Relaxed structures: Ti5Al2CN2

In Ti5Al2CN2, every Ti atom was replaced by Cr or W. Each began in the structure of Ti5Al2CN2, and the atoms and the lattice relaxed within its symmetry.

Ti5Al2CN2 (R-3m), relaxed in PBEsol:
{"group": "R-3m", "cell": {"a": 3.004, "c": 47.777}, "sites": [["Al", "6c", 0, 0, 0.0951], ["C", "3b", 0, 0, 0.5], ["N", "6c", 0, 0, 0.3592], ["Ti", "3a", 0, 0, 0], ["Ti", "6c", 0, 0, 0.1907], ["Ti", "6c", 0, 0, 0.2849]]}

Cr5Al2CN2 (R-3m), spin-polarized, not the ground state, relaxed in PBEsol:
{"group": "R-3m", "cell": {"a": 2.798, "c": 45.593}, "sites": [["Al", "6c", 0, 0, 0.0973], ["C", "3b", 0, 0, 0.5], ["Cr", "3a", 0, 0, 0], ["Cr", "6c", 0, 0, 0.1902], ["Cr", "6c", 0, 0, 0.2824], ["N", "6c", 0, 0, 0.3603]]}

W5Al2CN2 (R-3m), unstable to distortion according to a learned potential, relaxed in PBEsol:
{"group": "R-3m", "cell": {"a": 2.839, "c": 52.39}, "sites": [["Al", "6c", 0, 0, 0.0983], ["C", "3b", 0, 0, 0.5], ["N", "6c", 0, 0, 0.3621], ["W", "3a", 0, 0, 0], ["W", "6c", 0, 0, 0.1925], ["W", "6c", 0, 0, 0.2779]]}

Cr5Al2CN2 (R-3m), held on the lattice of Ti5Al2CN2, spin-polarized, relaxed in r2SCAN:
{"group": "R-3m", "cell": {"a": 3.017, "c": 48.154}, "sites": [["Al", "6c", 0, 0, 0.0975], ["C", "3b", 0, 0, 0.5], ["Cr", "3a", 0, 0, 0], ["Cr", "6c", 0, 0, 0.1896], ["Cr", "6c", 0, 0, 0.284], ["N", "6c", 0, 0, 0.3601]]}

Cr5Al2CN2 (R-3m), held on the lattice of Ti5Al2CN2, spin-polarized, relaxed in PBEsol:
{"group": "R-3m", "cell": {"a": 3.004, "c": 47.777}, "sites": [["Al", "6c", 0, 0, 0.0978], ["C", "3b", 0, 0, 0.5], ["Cr", "3a", 0, 0, 0], ["Cr", "6c", 0, 0, 0.188], ["Cr", "6c", 0, 0, 0.2863], ["N", "6c", 0, 0, 0.3598]]}
